Relaxed structures from a DFT study of In on Al's site in YAl3N4 (Cm)

They can include metastable forms and reference structures, such as a clean host or a free molecule. Learned potentials proposed many of the starting structures, and made any amorphous part.

A periodic cell (Al26InN36Y9, charge -1, atomic moments summing to 0.7 μB), relaxed in r2SCAN:
72
Lattice="0 -9.8123 0 9.1326 0 5.0285 -8.6343 -4.9061 5.0669" pbc="T T T"
Y 0.01 -9.805 0.061
N 0.143 -4.902 1.319
N 0.15 -8.126 1.359
N 0.145 -1.676 1.354
Al 1.878 -8.121 2.08
Al 1.844 -4.899 2.071
Al 1.87 -1.675 2.078
Al -1.435 -8.114 2.339
Al -1.435 -1.686 2.34
Al -1.335 -4.898 2.444
N -1.615 -9.807 3.064
N 4.697 -8.18 3.409
N -1.231 -6.54 3.419
N -1.234 -3.257 3.422
N 4.695 -1.619 3.413
N 4.69 -4.902 3.462
N 1.429 -7.999 3.914
N 1.23 -4.895 3.933
N 1.413 -1.781 3.915
N -4.625 -9.805 4.009
N 7.212 -9.805 3.979
N 7.157 -6.556 4
N -4.595 -6.518 3.993
N -4.597 -3.283 3.989
N 7.156 -3.246 3.998
Al 0.398 -6.527 4.445
Al 0.396 -3.268 4.445
Al -5.475 -11.454 4.525
In 0.321 -9.792 4.537
Al -5.477 -8.158 4.526
Al 6.292 -8.173 4.454
Al -5.514 -4.902 4.503
Al 6.295 -4.901 4.497
Al 6.293 -1.627 4.454
Y -2.652 -9.809 5.033
Y 3.142 -4.907 5.02
Y -2.673 -13.059 5.083
Y 3.269 -11.441 5.102
Y 3.28 -8.175 5.103
Y -2.668 -6.559 5.084
N -2.558 -11.423 6.425
N -2.565 -8.194 6.43
N 5.938 -8.106 6.424
N 3.336 -6.497 6.409
N -2.561 -4.903 6.413
N 3.334 -3.312 6.403
N 5.938 -1.695 6.422
N -5.791 -11.424 6.522
N 3.385 -9.811 6.465
N -5.793 -8.187 6.525
N 0.094 -6.541 6.547
N -5.833 -4.899 6.519
N 6.022 -4.9 6.519
N 0.092 -3.261 6.544
N 0.141 -9.811 7.039
Al 5.038 -6.501 7.137
Al 5.037 -3.298 7.132
Al -0.878 -11.427 7.226
Al 5.154 -9.807 7.182
Al -0.879 -8.192 7.222
Al -0.862 -4.902 7.175
Al -4.047 -11.433 7.523
Al -4.051 -8.179 7.527
Al 1.876 -6.529 7.528
Al -4.067 -4.9 7.502
Al 1.876 -3.277 7.526
Al 1.958 -9.81 7.642
N 2.078 -11.496 8.544
N 2.077 -8.124 8.544
N 1.99 -4.902 8.524
Y 0.5 -11.435 10.052
Y 0.499 -8.181 10.051

A periodic cell (Al26InN36Y9, charge +1, net moment 1 μB), relaxed in HSE06:
72
Lattice="0 -9.8123 0 9.1326 0 5.0285 -8.6343 -4.9061 5.0669" pbc="T T T"
Y 0.023 -9.811 0.017
N 0.157 -8.156 1.338
N 0.16 -4.909 1.294
N 0.158 -1.656 1.337
Al 1.874 -8.148 2.065
Al 1.852 -4.905 2.07
Al 1.874 -1.662 2.065
Al -1.378 -8.126 2.373
Al -1.32 -4.909 2.414
Al -1.377 -1.692 2.372
N -1.498 -9.816 3.257
N 4.71 -8.18 3.422
N -1.206 -6.535 3.411
N 4.706 -4.907 3.428
N -1.205 -3.283 3.409
N 4.712 -1.635 3.419
N -4.778 -9.811 3.926
N 1.382 -8.025 3.909
N 1.291 -4.904 3.931
N 1.383 -1.781 3.909
N -4.583 -6.509 3.98
N -4.581 -3.3 3.98
In 0.34 -9.81 4.409
Al 6.32 -8.176 4.441
Al 0.408 -6.503 4.435
Al 0.409 -3.305 4.434
Al 6.32 -1.632 4.44
Al -5.509 -4.904 4.486
Al 6.316 -4.904 4.452
Al -5.487 -11.567 4.59
Al -5.488 -8.056 4.588
Y -2.828 -9.811 5.018
Y -2.658 -6.522 5.044
Y 3.205 -4.908 5.032
Y -2.655 -3.289 5.045
Y 3.249 -8.171 5.06
Y 3.253 -1.647 5.058
N -2.612 -11.443 6.356
N 3.511 -9.816 6.358
N -2.612 -8.18 6.356
N 6.032 -8.128 6.443
N 3.363 -6.529 6.39
N -2.549 -4.905 6.411
N 3.363 -3.287 6.39
N 6.033 -1.683 6.442
N -5.792 -11.445 6.529
N -0.295 -9.809 6.527
N -5.792 -8.178 6.528
N 0.097 -6.546 6.519
N -5.821 -4.905 6.519
N 6.037 -4.906 6.484
N 0.097 -3.261 6.518
Al 5.244 -9.812 7.056
Al 5.069 -6.518 7.117
Al 5.07 -3.294 7.116
Al -0.949 -11.518 7.167
Al -0.949 -8.101 7.167
Al -0.851 -4.903 7.161
Al -4.051 -11.452 7.523
Al -4.051 -8.175 7.522
Al 1.891 -6.54 7.499
Al -4.046 -4.907 7.502
Al 1.891 -3.277 7.498
Al 2.66 -9.814 7.926
N 2.087 -11.483 8.528
N 2.084 -8.147 8.529
N 2.004 -4.908 8.491
N -1.441 -11.455 9.007
N -1.441 -8.164 9.007
N -1.408 -4.903 9.025
Y 0.509 -11.451 10.05
Y 0.507 -8.177 10.052

A periodic cell (Al26InN36Y9), relaxed in HSE06:
72
Lattice="0 -9.8123 0 9.1326 0 5.0285 -8.6343 -4.9061 5.0669" pbc="T T T"
N 0.15 -8.168 1.346
N 0.153 -4.908 1.32
N 0.151 -1.645 1.345
Al 1.885 -8.137 2.051
Al 1.863 -4.906 2.056
Al 1.885 -1.672 2.051
Al -1.383 -8.159 2.394
Al -1.328 -4.909 2.435
Al -1.382 -1.659 2.393
N -1.389 -9.816 3.319
N 4.727 -8.183 3.398
N -1.22 -6.548 3.419
N 4.709 -4.908 3.427
N -1.22 -3.269 3.418
N 4.728 -1.633 3.398
N -4.654 -9.81 3.946
N 1.417 -8.004 3.9
N 1.28 -4.904 3.922
N 1.417 -1.803 3.9
N -4.61 -6.535 3.964
N -4.61 -3.273 3.964
Al 6.327 -8.181 4.437
Al 0.408 -6.506 4.435
Al 0.408 -3.303 4.434
Al 6.328 -1.628 4.436
Al -5.513 -11.457 4.472
In 0.423 -9.81 4.506
Al -5.511 -8.165 4.472
Al -5.51 -4.905 4.469
Al 6.317 -4.905 4.463
Y -2.752 -9.81 5.038
Y 3.282 -8.163 5.048
Y -2.685 -6.546 5.05
Y 3.193 -4.91 5.018
Y 3.283 -1.652 5.047
Y -8.606 -4.907 5.077
Y -2.685 -3.27 5.05
N -2.551 -11.438 6.384
N 3.338 -9.814 6.381
N -2.55 -8.187 6.385
N 3.359 -6.522 6.382
N -2.55 -4.907 6.384
N 3.359 -3.295 6.38
N -5.79 -11.433 6.489
N -5.791 -8.19 6.489
N 5.99 -8.164 6.455
N 0.106 -6.543 6.505
N -5.816 -4.905 6.507
N 6.034 -4.906 6.494
N 0.106 -3.267 6.504
N 5.989 -1.648 6.455
N 0.1 -9.811 6.723
Al 5.062 -9.812 7.119
Al 5.06 -6.523 7.12
Al -0.849 -4.905 7.136
Al 5.06 -3.289 7.119
Al -0.871 -11.453 7.174
Al -0.87 -8.169 7.175
Al -4.031 -11.447 7.498
Al 1.907 -9.815 7.546
Al -4.03 -8.181 7.497
Al 1.881 -6.54 7.49
Al -4.04 -4.908 7.485
Al 1.881 -3.278 7.489
N 2.014 -11.471 8.494
N 2.015 -8.159 8.495
N 2.002 -4.908 8.484
N -1.433 -11.453 9.027
N -1.433 -8.168 9.027
N -1.4 -4.904 9.01
Y 0.507 -11.451 10.081
Y 0.507 -8.175 10.082

A periodic cell (Al26InN36Y9, charge -1, net moment 1 μB), relaxed in HSE06:
72
Lattice="0 -9.8123 0 9.1326 0 5.0285 -8.6343 -4.9061 5.0669" pbc="T T T"
Y 0.006 -9.812 0.065
N 0.144 -4.907 1.294
N 0.153 -8.142 1.37
N 0.151 -1.67 1.367
Al 1.849 -4.904 2.046
Al 1.892 -8.131 2.082
Al 1.887 -1.675 2.082
Al -1.463 -8.115 2.301
Al -1.463 -1.703 2.299
Al -1.326 -4.908 2.429
N -1.855 -9.816 2.91
N 4.716 -8.181 3.37
N -1.227 -6.556 3.404
N 4.708 -4.908 3.439
N -1.228 -3.26 3.404
N 4.714 -1.635 3.372
N 1.473 -8.007 3.933
N 1.235 -4.9 3.905
N 1.461 -1.786 3.934
N -4.631 -9.81 4.013
N -4.592 -6.522 3.972
N -4.593 -3.288 3.969
Al 6.315 -8.16 4.405
Al 0.408 -6.535 4.428
Al 0.407 -3.269 4.429
Al 6.314 -1.651 4.405
Al -5.475 -11.455 4.502
Al -5.476 -8.168 4.502
Al -5.513 -4.906 4.488
Al 6.318 -4.905 4.467
In 0.395 -9.8 4.569
Y -2.641 -9.814 4.984
Y 3.15 -4.911 4.989
Y 3.354 -8.178 5.111
Y -2.668 -6.553 5.057
Y -2.67 -3.263 5.056
Y 3.348 -1.64 5.107
N 5.926 -8.053 6.345
N 5.926 -1.762 6.344
N -2.543 -11.419 6.381
N -2.545 -8.209 6.383
N 3.328 -6.485 6.391
N -2.547 -4.908 6.384
N 3.327 -3.335 6.386
N -5.791 -11.432 6.508
N 3.44 -9.818 6.454
N -5.794 -8.189 6.509
N 0.103 -6.545 6.518
N -5.827 -4.905 6.508
N 6.036 -4.907 6.495
N 0.102 -3.266 6.518
N 0.174 -9.813 6.907
Al 5.038 -6.488 7.107
Al -0.848 -4.906 7.148
Al 5.036 -3.325 7.105
Al -0.856 -11.429 7.181
Al 5.267 -9.814 7.184
Al -0.857 -8.196 7.18
Al -4.031 -11.434 7.488
Al -4.032 -8.194 7.489
Al 1.875 -6.531 7.512
Al -4.051 -4.908 7.475
Al 1.876 -3.289 7.511
Al 1.99 -9.817 7.605
N 2.068 -11.496 8.524
N 2.067 -8.138 8.523
N 1.979 -4.91 8.527
N -1.432 -11.452 9.02
N -1.432 -8.171 9.019
N -1.407 -4.905 9.019
Y 0.519 -11.454 10.054
Y 0.519 -8.17 10.055

A periodic cell (Al26InN36Y9, charge -2), relaxed in HSE06:
72
Lattice="0 -9.8123 0 9.1326 0 5.0285 -8.6343 -4.9061 5.0669" pbc="T T T"
Y 0.005 -9.811 0.083
N 0.143 -4.906 1.269
N 0.149 -8.127 1.374
N 0.143 -1.688 1.361
Al 1.843 -4.901 2.031
Al 1.899 -8.114 2.088
Al 1.886 -1.687 2.087
Al -1.493 -8.119 2.274
Al -1.498 -1.703 2.265
Al -1.318 -4.905 2.422
N -2.003 -9.818 2.766
N 4.718 -8.187 3.349
N -1.229 -6.56 3.388
N -1.233 -3.25 3.391
N 4.71 -1.63 3.354
N 4.696 -4.911 3.453
N 1.549 -7.956 3.93
N 1.199 -4.893 3.885
N 1.511 -1.806 3.93
N -4.628 -9.81 4.023
N 7.174 -6.555 3.96
N -4.565 -6.513 3.982
N -4.568 -3.298 3.975
N 7.171 -3.258 3.955
Al 6.304 -8.159 4.398
Al 0.414 -6.552 4.407
Al 0.41 -3.242 4.409
Al 6.299 -1.655 4.398
Al -5.448 -11.457 4.517
Al -5.448 -8.166 4.519
Al -5.503 -4.906 4.496
Al 6.307 -4.906 4.478
In 0.369 -9.776 4.588
Y -2.575 -9.815 4.936
Y 3.109 -4.918 4.971
Y -2.646 -13.069 5.064
Y 3.392 -8.168 5.129
Y -2.639 -6.567 5.066
Y 3.37 -1.652 5.12
N 5.882 -8.01 6.304
N 5.88 -1.809 6.302
N -2.541 -11.398 6.376
N -2.55 -8.235 6.381
N 3.321 -6.464 6.401
N -2.541 -4.911 6.383
N 3.315 -3.36 6.389
N -5.78 -11.424 6.506
N 3.428 -9.822 6.465
N -5.787 -8.193 6.511
N 0.101 -6.549 6.532
N -5.834 -4.904 6.501
N 6.042 -4.907 6.501
N 0.099 -3.262 6.532
N 0.199 -9.817 7.145
Al 5.033 -6.471 7.107
Al 5.028 -3.343 7.1
Al -0.855 -11.403 7.198
Al 5.266 -9.817 7.175
Al -0.858 -8.229 7.19
Al -0.844 -4.908 7.155
Al -4.028 -11.428 7.485
Al -4.033 -8.203 7.488
Al 1.878 -6.529 7.524
Al -4.059 -4.911 7.462
Al 1.878 -3.296 7.522
Al 2.014 -9.819 7.662
N 2.111 -11.529 8.548
N 2.112 -8.11 8.547
N 1.981 -4.911 8.544
N -1.406 -4.907 9.025
Y 0.513 -11.448 10.018
Y 0.509 -8.178 10.012

A periodic cell (Al26InN36Y9, charge +1, net moment 1 μB), relaxed in HSE06:
72
Lattice="0 -9.8123 0 9.1326 0 5.0285 -8.6343 -4.9061 5.0669" pbc="T T T"
Y 0.028 -9.816 0.042
N 0.13 -4.913 1.314
N 0.14 -8.163 1.385
N 0.143 -1.662 1.368
Al 1.905 -8.131 2.074
Al 1.841 -4.906 2.061
Al 1.9 -1.682 2.067
Al -1.416 -1.738 2.35
Al -1.427 -8.078 2.357
Al -1.344 -4.909 2.439
N -1.271 -9.814 3.185
N 4.732 -8.172 3.383
N -1.238 -6.546 3.438
N 4.709 -4.908 3.437
N -1.237 -3.269 3.436
N 4.735 -1.644 3.383
N 1.436 -7.989 3.918
N 1.258 -4.903 3.922
N 1.43 -1.814 3.913
N -4.573 -9.811 3.966
N -4.62 -6.527 3.975
N -4.619 -3.278 3.974
Al 6.333 -8.178 4.42
Al 6.334 -1.63 4.421
Al -5.491 -11.445 4.479
In 0.52 -9.808 4.533
Al -5.489 -8.175 4.479
Al 0.4 -6.505 4.455
Al -5.525 -4.903 4.473
Al 6.319 -4.905 4.473
Al 0.4 -3.303 4.452
Y -2.618 -9.807 4.994
Y 3.177 -4.91 5.014
Y -2.704 -13.084 5.07
Y 3.315 -8.149 5.059
Y -2.705 -6.543 5.07
Y 3.311 -1.662 5.053
N -2.562 -11.4 6.369
N 3.336 -9.815 6.379
N -2.563 -8.223 6.371
N 3.349 -6.508 6.392
N -2.548 -4.905 6.4
N 3.349 -3.304 6.387
N -5.807 -11.429 6.49
N -5.807 -8.196 6.492
N 5.973 -8.152 6.456
N 0.096 -6.547 6.512
N -5.836 -4.905 6.52
N 6.031 -4.904 6.503
N 0.096 -3.26 6.51
N 5.976 -1.657 6.456
N 0.085 -9.81 6.701
Al 5.05 -9.812 7.118
Al 5.042 -6.503 7.134
Al -0.843 -4.903 7.146
Al 5.043 -3.305 7.132
Al -0.876 -11.455 7.176
Al -0.875 -8.166 7.176
Al -4.041 -11.426 7.489
Al 1.903 -9.814 7.538
Al -4.041 -8.202 7.489
Al 1.877 -6.542 7.498
Al -4.043 -4.908 7.492
Al 1.877 -3.274 7.495
N 2.03 -11.455 8.494
N 2.033 -8.173 8.494
N 1.975 -4.906 8.5
N -1.418 -11.45 9.028
N -1.422 -8.17 9.027
N -1.389 -4.903 9.024
Y 0.526 -11.461 10.077
Y 0.524 -8.179 10.071

A periodic cell (Al26InN36Y9, charge +2), relaxed in HSE06:
72
Lattice="0 -9.8123 0 9.1326 0 5.0285 -8.6343 -4.9061 5.0669" pbc="T T T"
N 0.147 -8.161 1.345
N 0.153 -4.913 1.294
N 0.148 -1.655 1.338
Al 1.863 -8.155 2.078
Al 1.838 -4.906 2.081
Al 1.862 -1.661 2.074
Al -1.394 -8.125 2.356
Al -1.334 -4.911 2.397
Al -1.392 -1.691 2.352
N -1.498 -9.818 3.242
N 4.715 -8.178 3.399
N -1.208 -6.534 3.402
N 4.714 -4.906 3.405
N -1.207 -3.287 3.397
N 4.723 -1.633 3.389
N -4.746 -9.814 3.943
N 1.386 -8.034 3.924
N 1.304 -4.908 3.948
N 1.383 -1.779 3.923
N -4.56 -6.512 3.987
N -4.557 -3.3 3.988
In 0.338 -9.812 4.439
Al 6.332 -8.178 4.438
Al 0.418 -6.506 4.441
Al 6.33 -4.907 4.447
Al 0.419 -3.311 4.439
Al 6.333 -1.634 4.435
Al -5.494 -4.905 4.484
Al -5.473 -11.566 4.59
Al -5.475 -8.059 4.588
Y -2.768 -9.804 5.031
Y -2.631 -6.52 5.045
Y 3.229 -4.906 5.036
Y -2.624 -3.273 5.045
Y 3.263 -8.169 5.066
Y -8.593 -4.905 5.081
Y 3.27 -1.645 5.054
N -2.633 -11.446 6.382
N 3.513 -9.818 6.359
N -2.631 -8.16 6.38
N 6.021 -8.132 6.436
N 3.359 -6.528 6.389
N -2.558 -4.896 6.397
N 3.358 -3.28 6.387
N 6.023 -1.683 6.432
N -5.81 -11.45 6.532
N -0.416 -9.811 6.496
N -5.81 -8.18 6.532
N 0.078 -6.553 6.518
N -5.838 -4.908 6.518
N 6.026 -4.906 6.472
N 0.077 -3.257 6.514
Al 5.24 -9.815 7.065
Al 5.068 -6.519 7.121
Al 5.067 -3.292 7.12
Al -0.935 -11.509 7.181
Al -0.938 -8.112 7.181
Al -0.854 -4.903 7.167
Al -4.095 -11.449 7.523
Al -4.096 -8.176 7.518
Al 1.889 -6.54 7.498
Al -4.066 -4.902 7.476
Al 1.889 -3.27 7.494
Al 2.669 -9.81 7.932
N 2.097 -11.481 8.529
N 2.095 -8.141 8.533
N 2.015 -4.904 8.48
N -1.429 -11.457 9.012
N -1.432 -8.168 9.011
N -1.4 -4.905 9.026
Y 0.524 -11.46 10.052
Y 0.517 -8.177 10.053

A periodic cell (Al26InN36Y9, charge -3, net moment 1 μB), relaxed in HSE06:
72
Lattice="0 -9.8123 0 9.1326 0 5.0285 -8.6343 -4.9061 5.0669" pbc="T T T"
N 0.153 -1.652 1.127
N 0.166 -8.12 1.22
N 0.185 -5.014 1.226
Al 2.002 -8.212 1.833
Al 2.035 -4.859 1.804
Al 1.912 -1.66 1.842
Al -1.503 -8.215 2.168
Al -1.517 -4.899 2.154
Al -1.452 -1.631 2.153
N -1.452 -9.827 3.065
N -1.354 -6.544 3.101
Al 0.465 -6.489 3.083
N -1.326 -3.28 3.061
N 4.57 -8.198 3.463
N 4.541 -4.904 3.467
N 4.588 -1.634 3.466
N 1.446 -7.945 3.577
N 1.329 -4.917 3.567
N 1.414 -1.832 3.603
Al 0.386 -3.336 3.788
N -4.447 -9.812 4.016
N -4.356 -6.544 4.043
N -4.381 -3.287 4.031
N 6.954 -9.821 4.203
N 6.896 -6.55 4.193
N 6.93 -3.274 4.203
In 0.365 -9.778 4.34
Al -5.285 -11.467 4.537
Al -5.288 -8.162 4.53
Al -5.276 -4.923 4.549
Al 6.114 -8.191 4.577
Al 6.1 -4.91 4.576
Al 6.13 -1.64 4.586
Y 2.966 -4.936 5.039
Y 3.046 -11.463 5.07
Y -2.503 -9.826 5.058
Y 3.027 -8.182 5.073
Y -2.367 -6.554 5.08
Y -2.383 -3.275 5.065
N -5.665 -11.443 6.437
N 3.285 -9.823 6.432
N -5.671 -8.166 6.422
N 3.263 -6.543 6.418
N -2.511 -4.91 6.449
N 3.261 -3.311 6.395
N -2.514 -11.455 6.457
N -2.507 -8.194 6.459
N 5.827 -8.174 6.494
N -5.704 -4.933 6.459
N 5.833 -4.915 6.501
N 5.831 -1.657 6.496
Al 5.01 -9.825 7.158
Al 4.989 -6.546 7.155
Al 4.988 -3.281 7.151
N 0.055 -6.553 7.429
Al -0.964 -11.435 7.496
Al -4.034 -8.167 7.548
Al -0.949 -8.21 7.504
Al -4.037 -4.921 7.541
Al -0.951 -4.904 7.496
N 0.074 -13.079 7.608
Al -4.034 -11.463 7.554
Al 1.969 -13.107 7.731
Al 1.938 -6.549 7.726
N 0.089 -9.826 7.771
Al 1.986 -9.82 7.756
N 2.297 -11.48 8.627
N 2.268 -8.162 8.646
N 2.278 -4.927 8.647
Y 0.454 -11.467 9.804
Y 0.46 -8.254 9.891
Y 0.479 -4.876 9.908

A periodic cell (Al26InN36Y9, charge +1, net moment 1 μB), relaxed in DD-RSH-CAM:
72
Lattice="0 -9.8123 0 9.1326 0 5.0285 -8.6343 -4.9061 5.0669" pbc="T T T"
Y 0.023 -9.811 0.015
N 0.155 -8.157 1.337
N 0.16 -4.908 1.292
N 0.157 -1.655 1.336
Al 1.871 -8.145 2.064
Al 1.848 -4.905 2.07
Al 1.871 -1.664 2.063
Al -1.377 -8.127 2.373
Al -1.317 -4.909 2.414
Al -1.376 -1.691 2.372
N -1.497 -9.816 3.258
N 4.714 -8.179 3.425
N -1.204 -6.535 3.41
N 4.706 -4.907 3.43
N -1.203 -3.282 3.409
N 4.715 -1.635 3.422
N -4.779 -9.811 3.926
N 1.388 -8.019 3.907
N 1.289 -4.904 3.931
N 1.388 -1.787 3.907
N -4.584 -6.509 3.981
N -4.582 -3.3 3.981
In 0.343 -9.81 4.396
Al 6.321 -8.176 4.44
Al 0.407 -6.503 4.429
Al 6.314 -4.904 4.449
Al 0.408 -3.305 4.429
Al 6.32 -1.632 4.439
Al -5.51 -4.904 4.484
Al -5.487 -11.569 4.59
Al -5.488 -8.054 4.589
Y -2.831 -9.812 5.016
Y -2.658 -6.523 5.044
Y 3.202 -4.907 5.032
Y -2.656 -3.289 5.044
Y 3.251 -8.172 5.061
Y 3.254 -1.646 5.059
N -2.616 -11.443 6.352
N 3.51 -9.815 6.36
N -2.616 -8.181 6.352
N 6.031 -8.128 6.446
N 3.362 -6.53 6.389
N -2.55 -4.906 6.41
N 3.362 -3.287 6.389
N 6.032 -1.683 6.445
N -5.793 -11.445 6.529
N -0.301 -9.809 6.528
N -5.793 -8.178 6.528
N 0.095 -6.547 6.525
N -5.821 -4.905 6.524
N 6.035 -4.906 6.488
N 0.095 -3.26 6.524
Al 5.242 -9.812 7.051
Al 5.065 -6.518 7.116
Al 5.065 -3.294 7.116
Al -0.961 -11.521 7.167
Al -0.961 -8.098 7.168
Al -0.856 -4.904 7.162
Al -4.048 -11.453 7.522
Al -4.047 -8.174 7.521
Al 1.897 -6.542 7.503
Al -4.039 -4.907 7.505
Al 1.897 -3.275 7.502
Al 2.674 -9.814 7.932
N 2.092 -11.479 8.532
N 2.09 -8.15 8.533
N 2.007 -4.908 8.493
N -1.441 -11.455 9.006
N -1.441 -8.164 9.006
N -1.409 -4.903 9.026
Y 0.509 -11.45 10.049
Y 0.508 -8.178 10.051

A periodic cell (Al26InN36Y9), relaxed in DD-RSH-CAM:
72
Lattice="0 -9.8123 0 9.1326 0 5.0285 -8.6343 -4.9061 5.0669" pbc="T T T"
N 0.149 -8.169 1.344
N 0.152 -4.908 1.318
N 0.15 -1.645 1.343
Al 1.881 -8.136 2.051
Al 1.859 -4.905 2.055
Al 1.881 -1.674 2.051
Al -1.38 -8.16 2.396
Al -1.325 -4.909 2.436
Al -1.379 -1.658 2.394
N -1.389 -9.816 3.32
N 4.73 -8.183 3.4
N -1.217 -6.548 3.419
N 4.711 -4.908 3.428
N -1.217 -3.269 3.419
N 4.732 -1.633 3.399
N -4.655 -9.81 3.945
N 1.421 -7.999 3.899
N 1.28 -4.904 3.921
N 1.42 -1.807 3.899
N -4.61 -6.535 3.964
N -4.609 -3.273 3.964
Al 6.327 -8.181 4.435
Al 0.409 -6.506 4.431
Al 0.409 -3.304 4.43
Al 6.328 -1.628 4.434
Al -5.514 -11.457 4.469
In 0.424 -9.81 4.507
Al -5.512 -8.165 4.47
Al -5.509 -4.905 4.467
Al 6.317 -4.905 4.46
Y -2.755 -9.809 5.037
Y 3.283 -8.162 5.046
Y -2.684 -6.547 5.049
Y 3.193 -4.91 5.017
Y -2.685 -3.27 5.049
Y 3.284 -1.653 5.046
Y -8.607 -4.907 5.076
N -2.552 -11.438 6.382
N 3.335 -9.814 6.378
N -2.551 -8.187 6.384
N 3.358 -6.521 6.381
N -2.552 -4.908 6.382
N 3.358 -3.296 6.378
N -5.792 -11.433 6.491
N -5.793 -8.19 6.491
N 5.988 -8.164 6.459
N 0.105 -6.543 6.509
N -5.817 -4.905 6.512
N 6.033 -4.906 6.497
N 0.104 -3.266 6.508
N 5.988 -1.648 6.458
N 0.098 -9.811 6.731
Al 5.057 -9.812 7.119
Al 5.057 -6.523 7.12
Al -0.853 -4.905 7.135
Al 5.056 -3.289 7.119
Al -0.876 -11.452 7.175
Al -0.874 -8.17 7.176
Al -4.027 -11.448 7.498
Al 1.91 -9.815 7.547
Al -4.027 -8.181 7.498
Al 1.886 -6.539 7.492
Al -4.035 -4.908 7.486
Al 1.886 -3.278 7.49
N 2.017 -11.471 8.495
N 2.017 -8.159 8.496
N 2.005 -4.908 8.486
N -1.434 -11.454 9.027
N -1.433 -8.168 9.027
N -1.401 -4.904 9.01
Y 0.506 -11.451 10.08
Y 0.507 -8.175 10.081

A periodic cell (Al26InN36Y9, charge -1, net moment 1 μB), relaxed in DD-RSH-CAM:
72
Lattice="0 -9.8123 0 9.1326 0 5.0285 -8.6343 -4.9061 5.0669" pbc="T T T"
Y 0.008 -9.812 0.059
N 0.144 -4.907 1.292
N 0.15 -8.144 1.366
N 0.149 -1.669 1.363
Al 1.846 -4.904 2.045
Al 1.887 -8.129 2.08
Al 1.883 -1.677 2.079
Al -1.46 -8.119 2.303
Al -1.46 -1.7 2.301
Al -1.323 -4.908 2.428
N -1.853 -9.816 2.918
N 4.72 -8.181 3.373
N -1.225 -6.555 3.403
N 4.709 -4.908 3.439
N -1.225 -3.26 3.403
N 4.719 -1.634 3.375
N 1.474 -8.003 3.93
N 1.237 -4.9 3.904
N 1.462 -1.791 3.93
N -4.635 -9.81 4.01
N -4.591 -6.524 3.97
N -4.591 -3.286 3.968
Al 6.315 -8.16 4.406
Al 0.409 -6.534 4.422
Al 0.408 -3.271 4.422
Al 6.314 -1.651 4.406
Al -5.477 -11.455 4.498
Al -5.478 -8.167 4.499
Al -5.51 -4.906 4.485
Al 6.316 -4.905 4.464
In 0.397 -9.8 4.573
Y -2.651 -9.814 4.989
Y 3.15 -4.911 4.99
Y 3.353 -8.177 5.109
Y -2.666 -6.554 5.056
Y -2.667 -3.262 5.055
Y 3.347 -1.64 5.105
N 5.927 -8.055 6.349
N 5.927 -1.76 6.348
N -2.545 -11.421 6.381
N 3.433 -9.817 6.45
N -2.547 -8.207 6.383
N 3.33 -6.486 6.389
N -2.548 -4.908 6.381
N 3.328 -3.333 6.385
N -5.792 -11.432 6.509
N -5.795 -8.189 6.51
N 0.103 -6.544 6.523
N -5.825 -4.905 6.511
N 6.034 -4.906 6.497
N 0.102 -3.266 6.523
N 0.17 -9.813 6.918
Al 5.036 -6.489 7.106
Al -0.852 -4.906 7.148
Al 5.035 -3.324 7.104
Al -0.86 -11.429 7.184
Al 5.262 -9.814 7.184
Al -0.861 -8.196 7.182
Al -4.028 -11.436 7.49
Al -4.03 -8.193 7.49
Al 1.882 -6.531 7.513
Al -4.045 -4.908 7.477
Al 1.882 -3.289 7.512
Al 1.991 -9.817 7.606
N 2.069 -11.496 8.525
N 2.068 -8.138 8.524
N 1.986 -4.91 8.526
N -1.434 -11.452 9.021
N -1.434 -8.171 9.02
N -1.407 -4.905 9.019
Y 0.518 -11.455 10.054
Y 0.518 -8.17 10.054

A periodic cell (Al26InN36Y9, charge -2), relaxed in DD-RSH-CAM:
72
Lattice="0 -9.8123 0 9.1326 0 5.0285 -8.6343 -4.9061 5.0669" pbc="T T T"
Y 0.007 -9.811 0.077
N 0.143 -4.906 1.268
N 0.146 -8.129 1.37
N 0.14 -1.685 1.358
Al 1.841 -4.901 2.03
Al 1.895 -8.112 2.086
Al 1.883 -1.689 2.084
Al -1.493 -8.124 2.275
Al -1.498 -1.698 2.266
Al -1.316 -4.906 2.42
N -2.009 -9.818 2.772
N 4.722 -8.188 3.352
N -1.227 -6.56 3.386
N -1.23 -3.25 3.389
N 4.715 -1.63 3.357
N 4.697 -4.911 3.452
N 1.55 -7.954 3.926
N 1.202 -4.893 3.884
N 1.514 -1.811 3.926
N -4.633 -9.81 4.02
N 7.173 -6.556 3.961
N -4.564 -6.514 3.981
N -4.567 -3.296 3.974
N 7.17 -3.257 3.957
Al 6.304 -8.158 4.399
Al 0.415 -6.551 4.399
Al 0.412 -3.244 4.402
Al 6.3 -1.657 4.399
Al -5.452 -11.457 4.514
Al -5.453 -8.166 4.515
Al -5.499 -4.906 4.494
Al 6.305 -4.906 4.475
In 0.376 -9.778 4.592
Y -2.589 -9.815 4.943
Y 3.11 -4.917 4.972
Y 3.393 -8.165 5.128
Y -2.636 -6.568 5.064
Y -2.644 -3.256 5.063
Y 3.372 -1.653 5.119
N 5.882 -8.011 6.306
N 5.881 -1.808 6.304
N -2.542 -11.4 6.378
N -2.551 -8.232 6.382
N 3.323 -6.464 6.4
N -2.541 -4.911 6.38
N 3.317 -3.359 6.389
N -5.781 -11.425 6.506
N 3.422 -9.821 6.462
N -5.788 -8.193 6.51
N 0.102 -6.548 6.538
N -5.831 -4.904 6.504
N 6.039 -4.907 6.502
N 0.1 -3.262 6.538
Al 5.032 -6.472 7.104
Al 5.027 -3.342 7.098
Al -0.858 -11.401 7.202
N 0.196 -9.817 7.151
Al 5.263 -9.817 7.175
Al -0.861 -8.23 7.195
Al -0.847 -4.907 7.156
Al -4.026 -11.43 7.487
Al -4.031 -8.201 7.489
Al 1.885 -6.528 7.526
Al -4.052 -4.911 7.465
Al 1.885 -3.296 7.524
Al 2.011 -9.819 7.662
N 2.11 -11.527 8.549
N 2.11 -8.11 8.548
N 1.989 -4.911 8.545
N -1.407 -4.907 9.026
Y 0.511 -11.447 10.018
Y 0.508 -8.179 10.013
